Relaxed surfaces of Ti5Mo2Zn2C6 (R-3m)

Miller indices refer to the conventional cell with roughly a = 3.0 Å, c = 63.5 Å. A slab's termination, or an adsorbate's site, needn't be the most stable one. Unless it was free, the lattice is the bulk crystal's, which may come from another functional.

A (0001) slab (6 C, 2 Mo, 5 Ti and 2 Zn atoms), relaxed in r2SCAN:
15
Lattice="3.0328 0 0 -1.5164 2.6265 0 0 0 33.8941" pbc="T T F"
Zn 0 0 7.393
Mo 0 1.751 9.487
C 1.516 0.875 10.643
Ti 0 0 11.94
C 0 1.751 13.176
Ti 1.516 0.875 14.438
C 0 0 15.691
Ti 0 1.751 16.947
C 1.516 0.875 18.204
Ti 0 0 19.456
C 0 1.751 20.718
Ti 1.516 0.875 21.954
C 0 0 23.251
Mo 0 1.751 24.407
Zn 1.516 0.875 26.502

A (0001) slab with H added as an adsorbate (18 C, 1 H, 6 Mo, 15 Ti and 6 Zn atoms), relaxed in r2SCAN with the first 36 atoms held:
46
Lattice="0 5.2529 0 -4.5491 2.6265 0 0 0 33.8941" pbc="T T F"
Zn 0 0 6.143
Zn -1.516 2.626 6.143
Zn -3.033 5.253 6.143
Mo -3.033 1.751 8.237
Mo 0 1.751 8.237
Mo -1.516 4.377 8.237
C -1.516 0.875 9.393
C -3.033 3.502 9.393
C 0 3.502 9.393
Ti 0 0 10.69
Ti -1.516 2.626 10.69
Ti -3.033 5.253 10.69
C -3.033 1.751 11.926
C 0 1.751 11.926
C -1.516 4.377 11.926
Ti -1.516 0.875 13.188
Ti -3.033 3.502 13.188
Ti 0 3.502 13.188
C 0 0 14.441
C -1.516 2.626 14.441
C -3.033 5.253 14.441
Ti -3.033 1.751 15.697
Ti 0 1.751 15.697
Ti -1.516 4.377 15.697
C -1.516 0.875 16.954
C -3.033 3.502 16.954
C 0 3.502 16.954
Ti 0 0 18.206
Ti -1.516 2.626 18.206
Ti -3.033 5.253 18.206
C -3.033 1.751 19.468
C 0 1.751 19.468
C -1.516 4.377 19.468
Ti -1.516 0.875 20.704
Ti -3.033 3.502 20.704
Ti 0 3.502 20.704
C 0 0.014 21.992
C -1.504 2.619 21.992
C -3.045 5.246 21.992
Mo -3.033 1.751 23.13
Mo -1.516 4.377 23.13
Mo 0 1.751 23.23
H 0 1.751 25.092
Zn -2.727 3.325 25.263
Zn 0 3.855 25.263
Zn -1.822 5.952 25.263

A (0001) slab with H added as an adsorbate (18 C, 1 H, 6 Mo, 15 Ti and 6 Zn atoms), relaxed in r2SCAN with the first 36 atoms held:
46
Lattice="0 5.2529 0 -4.5491 2.6265 0 0 0 33.8941" pbc="T T F"
Zn 0 0 6.143
Zn -1.516 2.626 6.143
Zn -3.033 5.253 6.143
Mo -3.033 1.751 8.237
Mo 0 1.751 8.237
Mo -1.516 4.377 8.237
C -1.516 0.875 9.393
C -3.033 3.502 9.393
C 0 3.502 9.393
Ti 0 0 10.69
Ti -1.516 2.626 10.69
Ti -3.033 5.253 10.69
C -3.033 1.751 11.926
C 0 1.751 11.926
C -1.516 4.377 11.926
Ti -1.516 0.875 13.188
Ti -3.033 3.502 13.188
Ti 0 3.502 13.188
C 0 0 14.441
C -1.516 2.626 14.441
C -3.033 5.253 14.441
Ti -3.033 1.751 15.697
Ti 0 1.751 15.697
Ti -1.516 4.377 15.697
C -1.516 0.875 16.954
C -3.033 3.502 16.954
C 0 3.502 16.954
Ti 0 0 18.206
Ti -1.516 2.626 18.206
Ti -3.033 5.253 18.206
C -3.033 1.751 19.468
C 0 1.751 19.468
C -1.516 4.377 19.468
Ti -1.516 0.875 20.704
Ti -3.033 3.502 20.704
Ti 0 3.502 20.704
C -4.547 2.628 22.005
C -1.519 2.628 22.005
C -3.033 5.25 22.005
Mo -3.033 1.767 23.155
Mo -4.535 4.369 23.155
Mo -1.531 4.369 23.155
Zn -1.516 0.875 25.22
Zn 0 3.502 25.22
Zn -3.033 3.502 25.401
H -3.033 3.502 26.966

A (0001) slab (18 C, 6 Mo, 15 Ti and 6 Zn atoms), relaxed in r2SCAN with the first 36 atoms held:
45
Lattice="0 5.2529 0 -4.5491 2.6265 0 0 0 33.8941" pbc="T T F"
Zn 0 0 6.143
Zn -1.516 2.626 6.143
Zn -3.033 5.253 6.143
Mo -3.033 1.751 8.237
Mo 0 1.751 8.237
Mo -1.516 4.377 8.237
C -1.516 0.875 9.393
C -3.033 3.502 9.393
C 0 3.502 9.393
Ti 0 0 10.69
Ti -1.516 2.626 10.69
Ti -3.033 5.253 10.69
C -3.033 1.751 11.926
C 0 1.751 11.926
C -1.516 4.377 11.926
Ti -1.516 0.875 13.188
Ti -3.033 3.502 13.188
Ti 0 3.502 13.188
C 0 0 14.441
C -1.516 2.626 14.441
C -3.033 5.253 14.441
Ti -3.033 1.751 15.697
Ti 0 1.751 15.697
Ti -1.516 4.377 15.697
C -1.516 0.875 16.954
C -3.033 3.502 16.954
C 0 3.502 16.954
Ti 0 0 18.206
Ti -1.516 2.626 18.206
Ti -3.033 5.253 18.206
C -3.033 1.751 19.468
C 0 1.751 19.468
C -1.516 4.377 19.468
Ti -1.516 0.875 20.704
Ti -3.033 3.502 20.704
Ti 0 3.502 20.704
C 0 0 22
C -1.517 2.627 22
C -3.033 5.253 22
Mo -3.033 1.751 23.158
Mo 0 1.751 23.159
Mo -1.516 4.377 23.158
Zn -1.516 0.876 25.253
Zn -3.034 3.502 25.253
Zn 0 3.501 25.253
